Pd7AlGe2 (I4/mmm)

This crystal was derived from Pt7AlGe2 (I4/mmm; itself a constructed crystal) by replacing Pt by Pd.

How was it computed?
VASP relaxed the cell in r2SCAN, with PBE PAW potentials (Al, Ge_d, Pd), a 500 eV cutoff, Gaussian smearing of 0.1 eV. A copy was also relaxed with the machine-learned potential PET-OMat-S and BEEF-vdW (VASP).

Computing times, on virtual CPUs of a shared Intel Xeon server
Method | k-points | One run
r2SCAN (VASP) | 8×8×8 | 3.5 min on 6 CPUs
BEEF-vdW (VASP) | 8×8×8 | 3.5 min on 2 CPUs
r2SCAN+rVV10 (VASP) | 8×8×8 | 7.3 min on 2 CPUs
PET-OMat-S | n/a | under 1 s on 1 CPU
One run is the wall time to compute the 10-atom cell from scratch, at fixed geometry with those k-points, plus any analysis of its bands, orbitals and charges, which differs between methods.

BEEF-vdW is a GGA with nonlocal correlation for dispersion forces, fitted with surface chemistry in mind. The density of states is a broadened average over interpolated bands, and can be 20% or more from the value at the Fermi level itself.

What does the calculation predict?
Method | Formation energy (eV/atom) | Volume per atom (Å³) | Bulk modulus (GPa) | Density of states at E_F (states/eV per atom)
r2SCAN | −0.557 | 15.64 | n/a | 0.29
PET-OMat-S | −0.554 | 16.04 | 148 | n/a
BEEF-vdW | −0.507 | 16.38 | n/a | 0.31

It has no band gap in r2SCAN, and the states at the Fermi level are mainly Pd d and Pd p.

What is known of its stability?
At 0 K, PET-OMat-S finds no imaginary vibration in a supercell of 40 atoms.

Where are the atoms?
The crystal is tetragonal (I4/mmm). Its primitive cell in extended XYZ format, in Å:
10
Lattice="0 -4.0055 0 -4.0055 0 0 2.0027 -2.0027 -9.7459" pbc="T T T"
Al -2.003 -2.003 0
Ge -2.003 -2.003 -6.407
Ge 0 -4.005 -3.339
Pd 0 0 0
Pd -2.003 -4.005 -4.873
Pd 0 -2.003 -4.873
Pd -2.003 -4.005 -7.877
Pd 0 -2.003 -1.869
Pd 0 -2.003 -7.877
Pd -2.003 -4.005 -1.869